Relaxed structures from a DFT study of these cases:
- the reaction O-H* + MoF6 → O-MoF5* + HF at a full inhibitor layer of bis(dimethylamino)dimethylsilane (bound by SiMe2(NMe2)2 + H* → SiC4H12N* + C2H7N; 1.8 per nm²), less one molecule per cell, on amorphous Al2O3 with 7.2 OH per nm²
- MoF6 adsorbed on a full inhibitor layer of bis(dimethylamino)dimethylsilane (bound by SiMe2(NMe2)2 + H* → SiC4H12N* + C2H7N; 1.8 per nm²), less one molecule per cell, on amorphous Al2O3 with 7.2 OH per nm²
- the reaction O-[C4H12NSi]* + MoF6 → O-MoF5* + [C4H12NSi]F at a full inhibitor layer of bis(dimethylamino)dimethylsilane (bound by SiMe2(NMe2)2 + H* → SiC4H12N* + C2H7N; 1.8 per nm²), less one molecule per cell, on amorphous Al2O3 with 7.2 OH per nm²
- the reaction O-H* + MoF6 → O-MoF5* + HF at a full inhibitor layer of bis(dimethylamino)dimethylsilane (bound by SiMe2(NMe2)2 + H* → SiC4H12N* + C2H7N; 1.8 per nm²) on amorphous Al2O3 with 7.2 OH per nm²
- the reaction O-[C4H12NSi]* + MoF6 → O-MoF5* + [C4H12NSi]F at a full inhibitor layer of bis(dimethylamino)dimethylsilane (bound by SiMe2(NMe2)2 + H* → SiC4H12N* + C2H7N; 1.8 per nm²) on amorphous Al2O3 with 7.2 OH per nm²
- the reaction MoF6 → MoF5* + F* at a full inhibitor layer of bis(dimethylamino)dimethylsilane (bound by SiMe2(NMe2)2 + H* → SiC4H12N* + C2H7N; 1.8 per nm²) on amorphous Al2O3 with 7.2 OH per nm²

They can include metastable forms and reference structures, such as a clean host or a free molecule. Learned potentials proposed many of the starting structures, and made any amorphous part.

A slab (Al36C4F6H25MoNO61Si), relaxed in r2SCAN+rVV10 with the first 52 atoms held:
135
Lattice="10.3634 0 0 -0.0736 10.699 0 0 0 27.5" pbc="T T F"
H 0.559 4.656 6
H 9.607 0.713 6.199
H 5.632 10.403 6.731
O 0.467 5.129 6.829
O 9.748 10.666 6.761
H 9.216 6.821 7.071
O 5.081 10.394 7.52
H 5.85 3.325 7.611
H 1.074 0.032 7.696
O 8.667 6.339 7.703
O 9.895 2.857 7.856
O 7.309 9.059 7.923
O 7.394 1.112 8.008
O 5.21 2.731 8.013
O 2.407 3.369 8.13
Al 9.449 4.684 8.081
Al 1.776 5.05 8.104
O 2.843 6.349 8.106
Al 8.641 10.293 8.097
O 1.708 0.529 8.281
Al 1.059 2.227 8.485
Al 5.694 1.061 8.626
O 7.882 4.029 8.639
O 9.609 8.793 8.656
Al 8.473 2.212 8.85
Al 5.698 9.097 8.78
Al 8.071 7.672 8.858
O 3.776 9.044 9.201
Al 3.864 3.176 9.336
O 0.419 4.942 9.326
O 9.387 0.712 9.424
Al 3.141 7.388 9.432
O 4.031 1.361 9.509
O 6.329 7.542 9.528
Al 2.936 10.63 9.5
O 5.972 10.427 9.972
Al 6.879 4.149 10.114
O 0.801 2.328 10.245
O 5.134 4.168 10.174
Al 10.305 8.272 10.16
O 1.593 7.613 10.329
O 9.011 7.104 10.36
O 7.605 2.534 10.503
O 2.728 4.054 10.619
Al 0.226 0.58 10.739
O 4.096 6.629 10.674
Al 0.954 4.024 10.781
O 1.936 10.629 10.955
O 7.274 5.504 11.122
Al 5.875 6.843 11.183
O 9.971 9.604 11.252
Al 4.009 4.947 11.604
Al 5.887 10.123 11.641
Al 8.887 5.933 11.703
O 10.061 4.563 11.949
Al 8.02 1.807 12.093
Al 1.991 7.291 12.083
O 9.737 1.294 12.212
O 6.366 8.449 12.191
O 2.456 5.651 12.541
O 4.384 10.546 12.488
O 6.886 0.549 12.58
O 5.24 5.963 12.614
O 0.29 7.459 12.703
Al 2.549 10.396 12.704
O 4.483 3.598 12.807
Al 10.081 9.158 12.903
O 2.762 8.529 13.074
O 2.278 1.46 13.25
O 7.617 3.096 13.21
O 8.62 5.934 13.512
O 0.896 10.218 13.55
Al 0.398 1.208 13.738
Al 3.488 2.543 13.788
Al 6.004 3.344 13.797
Al 9.689 4.373 13.814
Al 7.06 8.518 13.871
Al 5.309 0.232 14.043
O 8.81 8.631 13.965
O 0.141 2.882 14.326
Al 2.243 5.41 14.269
Al 5.138 6.146 14.317
O 5.049 1.918 14.499
Al 9.985 7.076 14.485
O 0.545 5.516 14.551
O 2.569 3.727 14.78
O 3.494 6.538 14.835
O 6.49 7.152 14.797
O 6.559 9.984 14.791
O 9.372 0.811 14.922
H 1.641 3.347 14.881
O 6.042 4.722 14.923
O 3.745 10.101 14.866
Al 2.855 8.356 14.951
Al 7.646 5.655 15.097
O 1.046 7.99 15.29
O 8.639 4.178 15.389
Al 9.173 2.494 15.625
Al 7.985 10.63 15.683
H 3.64 10.345 15.802
O 8.849 6.782 15.942
F 1.544 1.241 16.029
O 7.643 1.605 16.331
H 8.541 7.64 16.32
H 1.034 7.78 16.269
O 3.277 8.462 16.667
H 6.905 1.931 16.848
O 8.306 9.366 16.823
O 10.258 2.595 17.11
H 1.593 5.181 17.147
H 3.885 5.292 17.137
H 9.031 9.532 17.431
F 3.156 0.684 17.589
F 2.505 3.037 17.631
H 10.3 5.594 17.587
F 0.241 0.15 17.803
H 10.017 3.266 17.759
H 5.158 6.296 17.837
Mo 1.507 1.512 17.927
C 0.984 5.684 17.896
C 4.112 5.989 17.943
N 1.344 7.091 17.999
Si 3.069 7.543 17.975
H 9.789 7.677 18.632
H 1.124 5.147 18.847
H 4.026 5.442 18.885
C 0.471 7.775 18.948
H 0.72 8.834 19.011
F 0.77 2.594 19.274
F 1.904 0.62 19.505
C 3.519 8.47 19.52
H 4.595 8.665 19.51
H 3.016 9.43 19.611
H 0.55 7.35 19.959
H 3.3 7.88 20.413

A slab (Al36C4F6H25MoNO61Si), relaxed in r2SCAN+rVV10 with the first 52 atoms held:
135
Lattice="10.3634 0 0 -0.0736 10.699 0 0 0 27.5" pbc="T T F"
H 0.559 4.656 6
H 9.607 0.713 6.199
H 5.632 10.403 6.731
O 0.467 5.129 6.829
O 9.748 10.666 6.761
H 9.216 6.821 7.071
O 5.081 10.394 7.52
H 5.85 3.325 7.611
H 1.074 0.032 7.696
O 8.667 6.339 7.703
O 9.895 2.857 7.856
O 7.309 9.059 7.923
O 7.394 1.112 8.008
O 5.21 2.731 8.013
O 2.407 3.369 8.13
Al 9.449 4.684 8.081
Al 1.776 5.05 8.104
O 2.843 6.349 8.106
Al 8.641 10.293 8.097
O 1.708 0.529 8.281
Al 1.059 2.227 8.485
Al 5.694 1.061 8.626
O 7.882 4.029 8.639
O 9.609 8.793 8.656
Al 8.473 2.212 8.85
Al 5.698 9.097 8.78
Al 8.071 7.672 8.858
O 3.776 9.044 9.201
Al 3.864 3.176 9.336
O 0.419 4.942 9.326
O 9.387 0.712 9.424
Al 3.141 7.388 9.432
O 4.031 1.361 9.509
O 6.329 7.542 9.528
Al 2.936 10.63 9.5
O 5.972 10.427 9.972
Al 6.879 4.149 10.114
O 0.801 2.328 10.245
O 5.134 4.168 10.174
Al 10.305 8.272 10.16
O 1.593 7.613 10.329
O 9.011 7.104 10.36
O 7.605 2.534 10.503
O 2.728 4.054 10.619
Al 0.226 0.58 10.739
O 4.096 6.629 10.674
Al 0.954 4.024 10.781
O 1.936 10.629 10.955
O 7.274 5.504 11.122
Al 5.875 6.843 11.183
O 9.971 9.604 11.252
Al 4.009 4.947 11.604
Al 5.891 10.125 11.643
Al 8.886 5.933 11.702
O 10.06 4.564 11.949
Al 8.024 1.805 12.093
Al 1.989 7.291 12.083
O 9.742 1.297 12.211
O 6.365 8.447 12.19
O 2.456 5.652 12.54
O 4.387 10.542 12.493
O 6.898 0.542 12.58
O 5.239 5.962 12.614
O 0.287 7.461 12.702
Al 2.549 10.394 12.706
O 4.486 3.596 12.805
Al 10.078 9.161 12.903
O 2.76 8.526 13.077
O 2.278 1.461 13.241
O 7.619 3.093 13.212
O 8.616 5.934 13.512
O 0.896 10.219 13.55
Al 0.402 1.209 13.74
Al 3.487 2.543 13.783
Al 6.003 3.339 13.797
Al 9.687 4.374 13.813
Al 7.056 8.514 13.868
O 8.805 8.629 13.962
Al 5.294 0.223 14.057
O 0.138 2.885 14.327
Al 2.24 5.41 14.268
Al 5.134 6.144 14.318
O 5.045 1.914 14.498
O 0.542 5.52 14.545
Al 9.976 7.075 14.476
O 2.565 3.726 14.773
O 3.491 6.537 14.839
O 6.486 7.15 14.799
O 6.55 9.977 14.797
O 9.359 0.81 14.904
H 1.637 3.346 14.871
O 6.04 4.719 14.923
O 3.724 10.102 14.87
Al 2.849 8.355 14.957
Al 7.643 5.653 15.099
O 1.031 7.999 15.281
O 8.639 4.178 15.39
Al 9.165 2.489 15.612
Al 7.98 10.631 15.676
H 3.582 10.392 15.79
O 8.847 6.783 15.941
F 1.52 1.268 15.977
O 7.631 1.606 16.319
H 8.547 7.639 16.325
H 1.004 7.832 16.257
O 3.236 8.452 16.676
H 6.886 1.932 16.825
O 8.345 9.391 16.828
O 10.238 2.518 17.115
H 1.648 5.229 17.067
H 3.94 5.347 17.184
F 3.184 0.67 17.429
H 9.093 9.568 17.407
H -0.029 5.568 17.49
F 2.528 3.077 17.62
H 9.916 3.055 17.85
C 1.007 5.66 17.832
F 0.442 0.043 17.895
Mo 1.561 1.534 17.885
H 5.173 6.376 17.921
C 4.132 6.042 18.001
Si 3.046 7.566 18.008
N 1.338 7.057 18.059
H 1.137 5.051 18.743
H 9.762 7.578 18.681
H 4.038 5.484 18.937
C 0.435 7.658 19.031
H 0.67 8.709 19.184
F 0.719 2.537 19.257
F 2.216 0.85 19.479
C 3.454 8.542 19.531
H 4.517 8.797 19.511
H 2.902 9.476 19.608
H 0.49 7.151 20.006
H 3.271 7.958 20.437

A slab (Al36C4H25NO61Si), relaxed in r2SCAN+rVV10 with the first 52 atoms held:
128
Lattice="10.3634 0 0 -0.0736 10.699 0 0 0 27.5" pbc="T T F"
H 0.559 4.656 6
H 9.607 0.713 6.199
H 5.632 10.403 6.731
O 0.467 5.129 6.829
O 9.748 10.666 6.761
H 9.216 6.821 7.071
O 5.081 10.394 7.52
H 5.85 3.325 7.611
H 1.074 0.032 7.696
O 8.667 6.339 7.703
O 9.895 2.857 7.856
O 7.309 9.059 7.923
O 7.394 1.112 8.008
O 5.21 2.731 8.013
O 2.407 3.369 8.13
Al 9.449 4.684 8.081
Al 1.776 5.05 8.104
O 2.843 6.349 8.106
Al 8.641 10.293 8.097
O 1.708 0.529 8.281
Al 1.059 2.227 8.485
Al 5.694 1.061 8.626
O 7.882 4.029 8.639
O 9.609 8.793 8.656
Al 8.473 2.212 8.85
Al 5.698 9.097 8.78
Al 8.071 7.672 8.858
O 3.776 9.044 9.201
Al 3.864 3.176 9.336
O 0.419 4.942 9.326
O 9.387 0.712 9.424
Al 3.141 7.388 9.432
O 4.031 1.361 9.509
O 6.329 7.542 9.528
Al 2.936 10.63 9.5
O 5.972 10.427 9.972
Al 6.879 4.149 10.114
O 0.801 2.328 10.245
O 5.134 4.168 10.174
Al 10.305 8.272 10.16
O 1.593 7.613 10.329
O 9.011 7.104 10.36
O 7.605 2.534 10.503
O 2.728 4.054 10.619
Al 0.226 0.58 10.739
O 4.096 6.629 10.674
Al 0.954 4.024 10.781
O 1.936 10.629 10.955
O 7.274 5.504 11.122
Al 5.875 6.843 11.183
O 9.971 9.604 11.252
Al 4.009 4.947 11.604
Al 5.888 10.122 11.64
Al 8.889 5.931 11.701
O 10.049 4.541 11.95
Al 8.017 1.818 12.089
Al 1.99 7.272 12.085
O 9.744 1.32 12.216
O 6.374 8.45 12.192
O 4.385 10.539 12.486
O 6.883 0.56 12.577
O 2.466 5.646 12.557
O 5.238 5.968 12.618
O 0.275 7.432 12.679
Al 2.552 10.393 12.698
O 4.509 3.57 12.772
Al 10.083 9.128 12.895
O 2.737 8.534 13.065
O 7.642 3.126 13.187
O 2.295 1.427 13.324
O 8.609 5.926 13.508
O 0.877 10.207 13.554
Al 0.391 1.19 13.723
Al 3.483 2.589 13.831
Al 6.012 3.334 13.783
Al 9.652 4.351 13.805
Al 7.062 8.505 13.874
Al 5.333 0.241 14.03
O 8.815 8.617 13.965
Al 2.257 5.353 14.298
Al 5.129 6.138 14.322
O 0.284 2.901 14.358
O 5.065 1.916 14.496
O 0.535 5.488 14.526
Al 9.986 7.043 14.467
H 1.226 3.246 14.664
O 2.612 3.738 14.802
O 6.488 7.145 14.807
O 6.594 9.989 14.78
O 9.382 0.907 14.925
O 6.048 4.714 14.917
O 3.491 6.554 14.855
Al 2.844 8.334 14.936
O 3.84 10.029 14.876
Al 7.643 5.634 15.091
O 1.036 7.96 15.266
O 8.653 4.142 15.357
Al 8.011 10.66 15.655
H 3.839 10.115 15.845
Al 9.164 2.507 15.858
O 8.854 6.752 15.939
H 1.032 7.697 16.238
O 7.587 1.58 16.34
H 8.553 7.611 16.306
O 3.202 8.532 16.679
O 8.388 9.418 16.803
H 6.977 1.805 17.042
O 10.099 2.428 17.298
H 1.759 5.101 17.307
H 4.023 5.495 17.288
H 9.105 9.582 17.419
H 0.381 3.097 17.515
H 0.033 5.429 17.503
C 1.025 5.623 17.923
N 1.288 7.061 17.924
Si 2.961 7.651 18.007
C 4.132 6.201 18.114
H 5.156 6.587 18.085
H 9.652 7.523 18.379
C 0.295 7.762 18.733
H 0.444 8.843 18.665
H 1.065 5.194 18.937
H 4.014 5.648 19.049
C 3.183 8.726 19.513
H 2.598 9.646 19.455
H 4.234 9.012 19.6
H 0.348 7.486 19.796
H 2.906 8.207 20.434

A slab (Al36C4F6H25MoNO61Si), relaxed in r2SCAN+rVV10 with the first 52 atoms held:
135
Lattice="10.3634 0 0 -0.0736 10.699 0 0 0 27.5" pbc="T T F"
H 0.559 4.656 6
H 9.607 0.713 6.199
H 5.632 10.403 6.731
O 0.467 5.129 6.829
O 9.748 10.666 6.761
H 9.216 6.821 7.071
O 5.081 10.394 7.52
H 5.85 3.325 7.611
H 1.074 0.032 7.696
O 8.667 6.339 7.703
O 9.895 2.857 7.856
O 7.309 9.059 7.923
O 7.394 1.112 8.008
O 5.21 2.731 8.013
O 2.407 3.369 8.13
Al 9.449 4.684 8.081
Al 1.776 5.05 8.104
O 2.843 6.349 8.106
Al 8.641 10.293 8.097
O 1.708 0.529 8.281
Al 1.059 2.227 8.485
Al 5.694 1.061 8.626
O 7.882 4.029 8.639
O 9.609 8.793 8.656
Al 8.473 2.212 8.85
Al 5.698 9.097 8.78
Al 8.071 7.672 8.858
O 3.776 9.044 9.201
Al 3.864 3.176 9.336
O 0.419 4.942 9.326
O 9.387 0.712 9.424
Al 3.141 7.388 9.432
O 4.031 1.361 9.509
O 6.329 7.542 9.528
Al 2.936 10.63 9.5
O 5.972 10.427 9.972
Al 6.879 4.149 10.114
O 0.801 2.328 10.245
O 5.134 4.168 10.174
Al 10.305 8.272 10.16
O 1.593 7.613 10.329
O 9.011 7.104 10.36
O 7.605 2.534 10.503
O 2.728 4.054 10.619
Al 0.226 0.58 10.739
O 4.096 6.629 10.674
Al 0.954 4.024 10.781
O 1.936 10.629 10.955
O 7.274 5.504 11.122
Al 5.875 6.843 11.183
O 9.971 9.604 11.252
Al 4.009 4.947 11.604
Al 5.888 10.125 11.642
Al 8.887 5.933 11.703
O 10.06 4.562 11.949
Al 8.022 1.809 12.093
Al 1.99 7.29 12.084
O 9.738 1.294 12.212
O 6.366 8.45 12.192
O 2.456 5.652 12.542
O 4.385 10.544 12.491
O 6.887 0.552 12.578
O 5.239 5.964 12.614
O 0.288 7.456 12.701
Al 2.548 10.396 12.702
O 4.485 3.597 12.806
Al 10.081 9.157 12.902
O 2.76 8.529 13.075
O 7.622 3.099 13.21
O 2.281 1.457 13.252
O 8.618 5.931 13.512
O 0.896 10.217 13.549
Al 0.399 1.206 13.74
Al 3.489 2.544 13.788
Al 6.006 3.343 13.796
Al 9.685 4.367 13.815
Al 7.06 8.517 13.871
Al 5.309 0.231 14.046
O 8.811 8.628 13.966
O 0.146 2.881 14.329
Al 2.241 5.408 14.27
Al 5.137 6.146 14.317
O 5.05 1.917 14.499
Al 9.983 7.073 14.483
O 0.543 5.513 14.551
O 2.567 3.726 14.776
O 3.492 6.54 14.836
O 6.489 7.152 14.799
O 6.563 9.986 14.788
O 9.375 0.811 14.926
H 1.636 3.345 14.874
O 6.042 4.722 14.922
O 3.755 10.092 14.874
Al 2.852 8.354 14.952
Al 7.646 5.653 15.096
O 1.042 7.988 15.287
O 8.64 4.175 15.39
Al 9.176 2.493 15.637
Al 7.987 10.629 15.685
H 3.662 10.32 15.815
O 8.848 6.778 15.943
F 1.557 1.198 16.036
O 7.646 1.6 16.335
H 8.538 7.637 16.318
H 1.027 7.778 16.266
O 3.259 8.469 16.674
O 8.291 9.354 16.82
H 6.926 1.92 16.88
O 10.259 2.615 17.115
H 3.831 5.279 17.125
H 1.543 5.173 17.209
H 8.998 9.517 17.448
F 3.183 0.739 17.64
F 2.454 3.041 17.587
H 10.258 5.619 17.65
H 10.143 3.408 17.65
F 0.157 0.208 17.76
H 5.125 6.267 17.809
Mo 1.497 1.493 17.927
C 0.947 5.701 17.949
C 4.076 5.973 17.927
N 1.323 7.107 18.007
Si 3.053 7.538 17.976
H 9.777 7.72 18.635
H 1.085 5.189 18.914
H 3.995 5.426 18.871
C 0.462 7.834 18.933
H 0.711 8.895 18.941
F 0.824 2.58 19.289
F 1.807 0.505 19.467
C 3.532 8.447 19.522
H 4.6 8.676 19.473
H 3.005 9.389 19.658
H 0.552 7.461 19.964
H 3.369 7.831 20.41

A slab (Al36C4F6H25MoNO61Si), relaxed in r2SCAN+rVV10 with the first 52 atoms held:
135
Lattice="10.3634 0 0 -0.0736 10.699 0 0 0 27.5" pbc="T T F"
H 0.559 4.656 6
H 9.607 0.713 6.199
H 5.632 10.403 6.731
O 0.467 5.129 6.829
O 9.748 10.666 6.761
H 9.216 6.821 7.071
O 5.081 10.394 7.52
H 5.85 3.325 7.611
H 1.074 0.032 7.696
O 8.667 6.339 7.703
O 9.895 2.857 7.856
O 7.309 9.059 7.923
O 7.394 1.112 8.008
O 5.21 2.731 8.013
O 2.407 3.369 8.13
Al 9.449 4.684 8.081
Al 1.776 5.05 8.104
O 2.843 6.349 8.106
Al 8.641 10.293 8.097
O 1.708 0.529 8.281
Al 1.059 2.227 8.485
Al 5.694 1.061 8.626
O 7.882 4.029 8.639
O 9.609 8.793 8.656
Al 8.473 2.212 8.85
Al 5.698 9.097 8.78
Al 8.071 7.672 8.858
O 3.776 9.044 9.201
Al 3.864 3.176 9.336
O 0.419 4.942 9.326
O 9.387 0.712 9.424
Al 3.141 7.388 9.432
O 4.031 1.361 9.509
O 6.329 7.542 9.528
Al 2.936 10.63 9.5
O 5.972 10.427 9.972
Al 6.879 4.149 10.114
O 0.801 2.328 10.245
O 5.134 4.168 10.174
Al 10.305 8.272 10.16
O 1.593 7.613 10.329
O 9.011 7.104 10.36
O 7.605 2.534 10.503
O 2.728 4.054 10.619
Al 0.226 0.58 10.739
O 4.096 6.629 10.674
Al 0.954 4.024 10.781
O 1.936 10.629 10.955
O 7.274 5.504 11.122
Al 5.875 6.843 11.183
O 9.971 9.604 11.252
Al 4.009 4.947 11.604
Al 5.891 10.126 11.643
Al 8.887 5.933 11.701
O 10.059 4.563 11.948
Al 8.024 1.805 12.092
Al 1.989 7.291 12.083
O 9.742 1.297 12.211
O 6.364 8.447 12.19
O 2.457 5.652 12.541
O 4.388 10.542 12.495
O 6.902 0.54 12.579
O 5.239 5.962 12.615
O 0.286 7.459 12.7
Al 2.549 10.392 12.705
O 4.487 3.595 12.804
Al 10.078 9.16 12.903
O 2.76 8.526 13.078
O 2.279 1.459 13.243
O 7.62 3.092 13.212
O 8.616 5.933 13.511
O 0.896 10.218 13.55
Al 0.403 1.208 13.738
Al 3.487 2.543 13.782
Al 6.004 3.338 13.797
Al 9.686 4.373 13.812
Al 7.055 8.515 13.868
O 8.805 8.629 13.962
Al 5.291 0.221 14.061
O 0.14 2.884 14.325
Al 2.24 5.41 14.269
Al 5.134 6.144 14.318
O 5.045 1.913 14.499
O 0.542 5.518 14.544
Al 9.976 7.073 14.474
O 2.566 3.726 14.772
O 3.491 6.537 14.842
O 6.487 7.15 14.798
O 6.551 9.978 14.798
O 9.365 0.81 14.908
H 1.637 3.347 14.867
O 6.04 4.718 14.922
O 3.725 10.099 14.874
Al 2.846 8.355 14.959
Al 7.643 5.652 15.097
O 1.03 7.995 15.279
O 8.64 4.177 15.389
Al 9.169 2.49 15.613
Al 7.983 10.632 15.677
H 3.584 10.386 15.795
O 8.848 6.779 15.94
F 1.522 1.268 15.985
O 7.636 1.607 16.324
H 8.548 7.636 16.323
H 1.004 7.813 16.255
O 3.228 8.455 16.681
H 6.885 1.935 16.82
O 8.354 9.39 16.824
O 10.25 2.533 17.111
H 1.668 5.215 17.068
H 3.965 5.376 17.197
F 3.182 0.662 17.434
H 9.103 9.562 17.402
H -0.02 5.534 17.461
F 2.555 3.078 17.608
H 9.932 3.086 17.835
C 1.009 5.645 17.818
F 0.447 0.064 17.921
Mo 1.571 1.549 17.887
C 4.121 6.061 18.03
H 5.159 6.408 17.99
N 1.314 7.05 18.031
Si 3.019 7.573 18.013
H 9.722 7.525 18.636
H 1.134 5.051 18.739
H 4.001 5.489 18.954
C 0.389 7.642 18.989
H 0.593 8.703 19.122
F 0.738 2.568 19.249
F 2.234 0.885 19.486
C 3.378 8.553 19.546
H 4.429 8.852 19.541
H 2.788 9.463 19.628
H 0.454 7.157 19.974
H 3.209 7.951 20.443

A slab (Al36C4F6H25MoNO61Si), relaxed in r2SCAN+rVV10 with the first 52 atoms held:
135
Lattice="10.3634 0 0 -0.0736 10.699 0 0 0 27.5" pbc="T T F"
H 0.559 4.656 6
H 9.607 0.713 6.199
H 5.632 10.403 6.731
O 0.467 5.129 6.829
O 9.748 10.666 6.761
H 9.216 6.821 7.071
O 5.081 10.394 7.52
H 5.85 3.325 7.611
H 1.074 0.032 7.696
O 8.667 6.339 7.703
O 9.895 2.857 7.856
O 7.309 9.059 7.923
O 7.394 1.112 8.008
O 5.21 2.731 8.013
O 2.407 3.369 8.13
Al 9.449 4.684 8.081
Al 1.776 5.05 8.104
O 2.843 6.349 8.106
Al 8.641 10.293 8.097
O 1.708 0.529 8.281
Al 1.059 2.227 8.485
Al 5.694 1.061 8.626
O 7.882 4.029 8.639
O 9.609 8.793 8.656
Al 8.473 2.212 8.85
Al 5.698 9.097 8.78
Al 8.071 7.672 8.858
O 3.776 9.044 9.201
Al 3.864 3.176 9.336
O 0.419 4.942 9.326
O 9.387 0.712 9.424
Al 3.141 7.388 9.432
O 4.031 1.361 9.509
O 6.329 7.542 9.528
Al 2.936 10.63 9.5
O 5.972 10.427 9.972
Al 6.879 4.149 10.114
O 0.801 2.328 10.245
O 5.134 4.168 10.174
Al 10.305 8.272 10.16
O 1.593 7.613 10.329
O 9.011 7.104 10.36
O 7.605 2.534 10.503
O 2.728 4.054 10.619
Al 0.226 0.58 10.739
O 4.096 6.629 10.674
Al 0.954 4.024 10.781
O 1.936 10.629 10.955
O 7.274 5.504 11.122
Al 5.875 6.843 11.183
O 9.971 9.604 11.252
Al 4.009 4.947 11.604
Al 5.876 10.111 11.633
Al 8.889 5.949 11.717
O 10.089 4.609 11.964
Al 8.037 1.772 12.108
Al 1.989 7.289 12.084
O 9.748 1.288 12.195
O 6.352 8.434 12.174
O 4.376 10.544 12.47
O 6.875 0.527 12.575
O 2.476 5.649 12.577
O 5.231 5.971 12.618
O 0.283 7.471 12.698
Al 2.545 10.42 12.683
O 4.522 3.571 12.756
Al 10.084 9.192 12.907
O 2.759 8.538 13.057
O 2.276 1.522 13.169
O 7.649 2.935 13.404
O 8.633 5.938 13.543
O 0.914 10.253 13.518
Al 3.489 2.562 13.748
Al 0.433 1.24 13.765
Al 5.989 3.326 13.816
Al 7.042 8.498 13.843
Al 9.779 4.466 13.854
O 8.784 8.65 13.93
Al 5.29 0.231 14.022
O 0.005 2.893 14.256
Al 2.287 5.45 14.312
Al 5.132 6.155 14.32
O 5.016 1.908 14.494
Al 9.964 7.114 14.463
O 0.6 5.582 14.608
O 9.254 0.76 14.778
O 2.84 3.837 14.845
O 6.478 7.163 14.819
O 6.492 9.93 14.774
O 3.706 10.133 14.844
O 6.035 4.725 14.888
O 3.506 6.626 14.865
Al 2.829 8.404 14.931
Al 7.607 5.714 15.218
O 0.982 8.125 15.189
Al 8.879 2.474 15.278
O 8.651 4.239 15.458
F 1.435 1.151 15.623
Al 7.919 10.608 15.617
H 2.482 3.578 15.725
H 3.525 10.447 15.747
O 8.894 6.863 15.922
O 7.448 1.595 16.129
H 0.868 8.338 16.125
H 8.596 7.692 16.354
H 6.682 1.917 16.608
O 3.002 8.58 16.675
O 8.311 9.449 16.84
O 9.956 2.235 16.93
H 8.116 4.601 16.89
F 1.979 3.299 17.22
F 7.39 5.156 17.258
H 9.024 9.671 17.445
F 2.88 0.93 17.542
Mo 1.104 1.618 17.5
H 4.183 5.831 17.534
H 5.505 7 17.556
H 5.652 9.468 17.581
F 0.425 10.578 17.857
C 4.597 6.685 18.077
H 5.2 0.357 18.188
Si 3.368 8.088 18.161
H 1.353 6.761 18.549
C 5.317 10.008 18.468
N 4.13 9.405 19.021
H 4.894 6.338 19.069
C 1.833 7.585 19.087
H 1.111 8.402 19.152
H 6.145 10.004 19.191
F 1.068 1.991 19.299
H 3.485 0.42 20.001
H 2.04 7.23 20.099
C 3.635 10.062 20.202
H 2.725 9.584 20.558
H 4.379 10.035 21.011
